Relaxed surfaces of Sn2O3 (R-3)

Miller indices refer to the conventional cell with roughly a = 5.4 Å, c = 18.7 Å. A slab's termination, or an adsorbate's site, needn't be the most stable one. Unless it was free, the lattice is the bulk crystal's, which may come from another functional.

A (0001) slab (12 O and 8 Sn atoms), relaxed in r2SCAN+rVV10:
20
Lattice="5.314 0 0 -2.657 4.6021 0 0 0 25.5651" pbc="T T F"
Sn 0 0 7.125
O -0.92 1.597 8.219
O 1.734 3.007 8.219
O -0.814 4.6 8.219
Sn 2.657 1.534 9.332
Sn 0 3.068 9.339
O 3.472 0.003 10.449
O 0.924 1.594 10.449
O 3.576 3.005 10.449
Sn 0 0 11.545
Sn 0 3.068 14.021
O 1.738 0.063 15.116
O 4.39 1.474 15.116
O 1.842 3.065 15.116
Sn 0 0 16.227
Sn 2.657 1.534 16.234
O 3.58 0.061 17.346
O 0.92 1.471 17.346
O 3.471 3.07 17.346
Sn 0 3.068 18.44
